Relaxed point defects in Li5TaO5 (C2/m)

Each is one defect in a periodic cell, named by the atoms that it adds and removes. Nearby atoms may have rearranged, and its site needn't be the most stable one. Unless it was free, the lattice is the bulk crystal's, which may come from another functional.

Ge in place of one Ta atom (GeLi40O40Ta7, charge -1), loosely relaxed in r2SCAN:
88
Lattice="9.7086 0 0.0067 1.8551 7.9852 -5.4887 -1.8551 7.9852 5.4887" pbc="T T T"
Li 11.492 7.98 -5.41
Li 4.274 7.981 -4.635
O 9.75 7.977 -4.424
O 7.522 5.972 -3.701
O 2.59 7.981 -3.661
O 7.522 9.988 -3.7
Li 2.991 6.032 -3.49
Li 7.992 7.98 -3.499
Li 2.993 9.931 -3.492
Ta 0.931 4.05 -2.743
O 0.932 5.999 -2.739
Ta 5.782 5.999 -2.742
O 5.806 7.984 -2.732
Ge 10.635 7.98 -2.74
Ta 5.782 9.965 -2.744
O 10.633 9.96 -2.737
Ta 0.93 11.909 -2.747
Li 3.663 3.994 -1.981
Li 8.574 6.027 -1.993
Li 3.561 7.982 -1.98
Li 8.576 9.936 -1.995
Li 3.66 11.967 -1.981
O 8.895 3.986 -1.787
O 4.044 5.987 -1.787
O 8.971 7.981 -1.825
O 4.045 9.977 -1.786
O 8.895 11.979 -1.788
O 1.81 7.985 -1.061
O 6.714 1.981 -0.993
O 1.863 3.978 -0.995
O 6.722 5.985 -0.997
O 6.721 9.98 -0.997
O 1.862 11.981 -0.996
O 6.711 13.98 -0.994
Li 2.345 1.99 -0.851
Li 2.316 6.026 -0.885
Li 7.277 7.981 -0.865
Li 2.321 9.94 -0.879
Li 2.344 13.973 -0.851
Li 7.224 3.992 -0.837
Li 7.224 11.971 -0.837
Li 0.071 7.981 -0.081
Li 4.861 1.976 0.004
Li 0.001 3.984 -0.001
Li 4.848 5.996 -0.004
Li 4.851 9.967 -0.002
Li 0 11.977 -0.001
Li 4.859 13.984 0.003
Li 2.489 3.986 0.844
Li 2.464 7.979 0.795
Li 2.488 11.976 0.843
Li 7.39 1.955 0.883
Li 7.366 5.985 0.854
Li 7.366 9.976 0.856
Li 7.386 14.006 0.879
O 2.99 1.974 1
O 7.852 3.989 0.998
O 2.99 5.994 0.991
O 7.83 7.98 1
O 2.993 9.968 0.993
O 7.853 11.976 0.998
O 2.99 13.985 1.001
O 0.817 3.987 1.79
O 5.666 5.976 1.789
O 0.812 7.982 1.781
O 5.666 9.986 1.792
O 0.817 11.971 1.79
Li 6.055 3.982 1.977
Li 1.164 5.983 1.98
Li 6.042 7.98 1.985
Li 1.167 9.979 1.98
Li 6.058 11.98 1.977
O 3.914 3.988 2.74
Ta 3.923 5.988 2.741
O 8.781 5.979 2.742
O 3.934 7.98 2.737
Ta 8.777 7.983 2.744
Ta 3.925 9.972 2.745
O 8.776 9.983 2.74
O 3.914 11.971 2.748
Li 6.682 5.981 3.508
Li 1.796 7.981 3.506
Li 6.686 9.981 3.508
O 2.184 5.989 3.698
O 7.036 7.979 3.704
O 2.186 9.972 3.698
O 0.008 7.981 4.485
Li 5.391 7.982 4.696

Ge in place of one Ta atom (GeLi40O40Ta7, charge +1), loosely relaxed in r2SCAN:
88
Lattice="9.7086 0 0.0067 1.8551 7.9852 -5.4887 -1.8551 7.9852 5.4887" pbc="T T T"
Li 4.238 7.957 -4.668
O 9.688 7.882 -4.526
O 7.489 5.934 -3.705
O 7.526 9.949 -3.709
O 2.507 7.952 -3.63
Li 7.87 7.926 -3.523
Li 3.012 6.02 -3.438
Li 2.992 9.91 -3.44
Ge 10.498 7.808 -2.903
Ta 0.952 4.038 -2.691
O 5.686 3.98 -2.732
Ta 5.781 5.976 -2.713
Ta 5.808 9.967 -2.744
O 5.846 7.972 -2.635
O 0.923 9.863 -2.558
O 1.073 6.029 -2.437
Li 3.703 8.02 -2.055
Li 3.708 3.928 -1.971
Li 8.571 9.925 -2.001
Li 3.73 11.997 -2.02
Li 8.512 5.959 -1.928
O 8.916 7.871 -1.914
O 8.92 3.974 -1.753
O 4.033 6.042 -1.757
O 4.091 9.976 -1.753
O 8.931 11.997 -1.769
O 1.391 8.989 -1.381
O 6.727 1.957 -1.001
O 1.906 3.878 -0.961
O 6.73 5.912 -0.975
O 6.77 10.036 -1.005
O 1.896 12.031 -0.977
O 6.689 13.938 -1.04
Li 7.2 7.97 -0.926
Li 2.378 1.95 -0.828
Li 7.254 3.938 -0.78
Li 2.385 5.751 -0.844
Li 7.271 11.976 -0.816
Li 2.392 13.993 -0.818
Li 2.551 10.246 -0.726
Li 9.578 8.128 -0.091
Li 4.834 1.927 0.003
Li 0.025 3.862 0.043
Li 4.873 5.984 -0.007
Li 4.95 9.989 0.008
Li 0.017 12.001 0.04
Li 4.817 13.967 -0.009
Li 9.655 15.925 -0.007
Li 7.312 1.883 0.805
Li 7.36 6.054 0.845
Li 7.26 13.96 0.767
Li 2.519 3.884 0.899
O 7.827 8.013 0.947
Li 7.374 10.005 0.857
Li 2.512 12.049 0.926
O 2.978 1.869 1.026
O 2.961 6.053 0.952
O 3.019 9.956 1.012
O 2.973 14.026 1.03
O 7.918 3.744 1.072
Li 2.622 8.011 1.097
O 7.892 12.091 1.052
O 0.8 7.997 1.706
O 0.829 3.928 1.828
O 5.675 5.945 1.77
O 5.686 10.025 1.803
O 0.826 11.994 1.827
Li 1.185 6.001 1.914
Li 1.199 9.991 1.941
Li 6.088 3.936 1.967
Li 6.025 7.992 1.95
Li 6.085 11.988 1.993
O 3.863 3.977 2.632
O 8.769 5.995 2.616
Ta 3.925 5.962 2.703
O 3.958 7.971 2.687
Ta 8.771 8.05 2.694
O 8.768 10.004 2.698
Ta -0.899 4.085 2.777
Ta 3.945 9.983 2.76
Li 6.639 5.984 3.493
Li 1.779 7.968 3.52
Li 6.676 9.98 3.51
O 7.039 7.962 3.646
O 2.183 6.001 3.663
O 2.195 9.919 3.695
O -0.029 7.95 4.443
Li 5.35 7.948 4.591

Ge in place of one Ta atom (GeLi40O40Ta7, charge +3), loosely relaxed in r2SCAN:
88
Lattice="9.7086 0 0.0067 1.8551 7.9852 -5.4887 -1.8551 7.9852 5.4887" pbc="T T T"
Li 4.269 7.951 -4.679
O 9.686 7.874 -4.534
O 7.502 5.957 -3.689
O 7.522 9.945 -3.705
O 2.508 7.948 -3.62
Li 7.845 7.936 -3.536
Li 3.032 9.912 -3.47
Li 3.015 5.996 -3.44
Ge 10.507 7.755 -2.943
Ta 0.947 4.012 -2.698
O 5.707 3.983 -2.726
Ta 5.787 5.976 -2.71
Ta 5.804 9.971 -2.745
O 5.841 7.974 -2.631
O 0.949 9.881 -2.596
O 1.069 6.024 -2.425
Li 3.778 8.003 -2.06
Li 3.714 3.928 -1.959
Li 8.537 9.951 -1.986
Li 3.729 12.001 -2.011
Li 8.535 5.955 -1.909
O 8.964 7.906 -1.913
O 8.916 3.975 -1.754
O 4.038 6.041 -1.756
O 8.927 11.97 -1.776
O 4.08 9.958 -1.749
O 1.37 9.068 -1.468
O 6.722 1.954 -0.993
O 1.896 3.879 -0.957
O 6.746 5.919 -0.972
O 6.761 10.028 -1.004
O 1.886 12.035 -0.979
O 6.69 13.93 -1.042
Li 7.176 7.981 -0.907
Li 2.369 1.951 -0.832
Li 7.247 3.934 -0.774
Li 2.376 5.754 -0.846
Li 7.257 11.972 -0.811
Li 2.391 13.992 -0.817
Li 2.552 10.277 -0.704
Li 4.834 1.928 -0.001
Li 0.023 3.854 0.038
Li 4.866 5.982 0.001
Li 9.542 8.093 -0.026
Li 4.944 9.975 0.017
Li 0.018 12.002 0.041
Li 4.827 13.968 -0.015
Li 7.323 1.885 0.804
Li 7.263 13.945 0.76
Li 2.524 3.894 0.894
Li 7.367 6.048 0.855
O 7.829 8.016 0.946
Li 7.371 10.008 0.862
Li 2.513 12.052 0.93
O 2.97 1.867 1.032
O 2.959 6.045 0.951
O 3.012 9.957 1.018
O 2.985 14.021 1.033
O 7.918 3.75 1.071
Li 2.625 8.009 1.097
O 7.893 12.089 1.053
O 0.799 7.999 1.701
O 0.823 3.913 1.827
O 5.67 5.938 1.771
O 5.678 10.017 1.809
O 0.825 12.003 1.838
Li 1.178 6.011 1.906
Li 6.024 7.995 1.942
Li 1.196 9.993 1.949
Li 6.075 3.94 1.953
Li 6.064 11.983 1.991
O 3.854 3.97 2.638
O 8.764 6.006 2.609
Ta 3.923 5.964 2.703
O 3.95 7.967 2.693
Ta 8.771 8.05 2.702
O 8.774 10.002 2.701
Ta -0.903 4.119 2.779
Ta 3.944 9.977 2.77
Li 6.639 5.99 3.494
Li 1.785 7.972 3.527
Li 6.666 9.975 3.525
O 7.039 7.966 3.642
O 2.183 5.998 3.661
O 2.192 9.926 3.696
O -0.038 7.946 4.448
Li 5.343 7.946 4.582
Li 7.827 7.932 5.447

Ge in place of one Ta atom (GeLi40O40Ta7, atomic moments summing to 0.8 μB), relaxed in r2SCAN:
88
Lattice="9.7086 0 0.0067 1.8551 7.9852 -5.4887 -1.8551 7.9852 5.4887" pbc="T T T"
Li 4.332 7.983 -4.627
O 9.761 7.987 -4.425
O 7.518 6.005 -3.699
O 7.525 9.957 -3.701
O 2.59 7.981 -3.647
Li 2.992 6.004 -3.49
Li 7.917 7.979 -3.517
Li 2.994 9.961 -3.49
Ge 10.638 7.983 -2.751
Ta 10.635 4.053 -2.743
O 0.929 6.018 -2.749
Ta 5.778 5.989 -2.741
O 5.759 7.984 -2.744
O 0.929 9.948 -2.747
Ta 5.783 9.979 -2.744
Ta 0.928 11.914 -2.747
Li 3.654 3.993 -1.973
Li 8.569 6.009 -1.994
Li 3.682 7.988 -1.986
Li 8.571 9.959 -1.995
Li 3.657 11.975 -1.974
O 8.891 3.994 -1.791
O 4.036 5.996 -1.782
O 8.988 7.986 -1.83
O 4.044 9.977 -1.785
O 8.892 11.975 -1.791
O 1.807 7.98 -1.071
O 6.715 1.981 -0.993
O 1.857 3.992 -0.996
O 6.724 6.004 -1.002
O 6.726 9.966 -1.003
O 1.86 11.974 -0.996
O 6.716 13.989 -0.991
Li 2.345 2.001 -0.85
Li 2.321 5.986 -0.867
Li 7.237 7.984 -0.853
Li 2.332 9.973 -0.874
Li 7.218 3.995 -0.846
Li 7.219 11.974 -0.846
Li 2.344 13.967 -0.85
Li 0 0.011 0.003
Li 4.858 1.987 -0.002
Li 9.707 3.99 0.003
Li 4.849 5.994 0.005
Li 9.685 7.97 0.014
Li 4.851 9.975 0.003
Li 9.707 11.977 0.003
Li 4.856 13.979 -0.001
Li 2.487 3.988 0.843
Li 2.486 7.982 0.834
Li 2.486 11.977 0.842
Li 7.385 1.992 0.867
Li 7.362 5.981 0.852
Li 7.363 9.984 0.852
Li 7.377 13.98 0.872
O 2.987 1.987 1.003
O 7.845 3.989 0.998
O 2.994 6.002 0.995
O 7.861 7.981 0.989
O 2.993 9.962 0.992
O 7.842 11.977 0.997
O 2.985 13.977 1.004
O 0.815 3.99 1.791
O 5.668 5.989 1.791
O 0.814 7.982 1.78
O 5.667 9.977 1.79
O 0.814 11.974 1.791
Li 6.048 3.989 1.978
Li 1.17 5.976 1.984
Li 6.043 7.983 1.975
Li 1.169 9.989 1.983
Li 6.045 11.977 1.979
O 3.937 3.992 2.744
Ta 3.929 5.992 2.746
O 8.78 5.981 2.75
O 3.924 7.984 2.747
Ta 3.928 9.975 2.745
O 8.779 9.986 2.749
O 3.932 11.976 2.748
Ta 8.779 7.983 2.754
Li 6.685 5.979 3.507
Li 1.815 7.984 3.512
Li 6.684 9.99 3.506
O 2.187 5.985 3.699
O 7.039 7.985 3.708
O 2.186 9.984 3.698
O -0.004 7.985 4.503
Li 5.366 7.985 4.657

Ge in place of one Ta atom (GeLi40O40Ta7, charge +2, atomic moments summing to 0.9 μB), loosely relaxed in r2SCAN:
88
Lattice="9.7086 0 0.0067 1.8551 7.9852 -5.4887 -1.8551 7.9852 5.4887" pbc="T T T"
Li 4.278 7.947 -4.682
O 9.669 7.856 -4.559
O 7.515 5.96 -3.684
O 7.53 9.938 -3.695
O 2.504 7.957 -3.607
Li 7.855 7.939 -3.529
Li 3.065 9.913 -3.481
Li 3.041 5.987 -3.433
Ge 10.497 7.707 -2.984
Ta 0.953 4.006 -2.698
Ta 5.795 5.962 -2.71
Ta 5.804 9.965 -2.743
O 5.841 7.967 -2.624
O 0.966 9.924 -2.596
O 1.081 6.013 -2.421
Li 3.813 7.982 -2.075
Li 3.714 3.925 -1.966
Li 8.506 9.964 -1.97
Li 3.724 12.004 -2.02
Li 8.524 5.935 -1.908
O 9.012 7.923 -1.882
O 8.918 3.969 -1.753
O 4.044 6.032 -1.754
O 4.066 9.942 -1.752
O 8.935 11.961 -1.774
O 1.333 9.179 -1.491
O 6.724 1.953 -0.994
O 1.902 3.869 -0.959
O 6.751 5.927 -0.974
O 6.755 10.026 -1
O 1.888 12.056 -0.986
O 6.682 13.923 -1.042
Li 7.144 7.971 -0.896
Li 2.387 1.952 -0.821
Li 7.251 3.942 -0.78
Li 2.398 5.734 -0.843
Li 7.259 11.97 -0.813
Li 2.402 13.998 -0.807
Li 2.581 10.326 -0.688
Li 4.843 1.927 0
Li 0.026 3.858 0.032
Li 4.869 5.976 -0.001
Li 9.513 8.045 0.011
Li 4.936 9.97 0.019
Li 0.021 12.007 0.043
Li 4.821 13.972 -0.009
Li 7.239 13.926 0.744
Li 7.308 1.901 0.798
Li 7.347 6.035 0.848
Li 2.522 3.89 0.897
O 7.818 8.007 0.95
Li 7.363 10.007 0.859
Li 2.521 12.066 0.938
O 2.977 1.859 1.03
O 2.95 6.04 0.952
O 3.011 9.949 1.015
O 7.89 12.087 1.048
O 2.99 14.033 1.033
O 7.908 3.776 1.074
Li 2.633 8.003 1.116
O 0.791 8 1.696
O 0.814 3.897 1.83
O 5.668 5.933 1.774
O 5.684 10.013 1.804
O 0.831 11.991 1.829
Li 1.194 6.02 1.911
Li 6.016 7.986 1.946
Li 1.211 9.992 1.945
Li 6.081 3.939 1.957
Li 6.081 11.982 1.996
O 3.847 3.965 2.644
O 8.766 6.023 2.606
Ta 3.916 5.962 2.701
O 3.954 7.969 2.693
Ta 8.761 8.063 2.707
O 8.762 10.001 2.693
O 3.857 11.967 2.75
Ta -0.907 4.145 2.771
Ta 3.946 9.982 2.765
Li 6.611 5.987 3.5
Li 1.78 7.973 3.522
Li 6.658 9.98 3.515
O 7.032 7.96 3.647
O 2.174 6.003 3.66
O 2.195 9.923 3.698
O -0.039 7.954 4.45
Li 5.325 7.941 4.564
Li 7.82 7.942 5.446
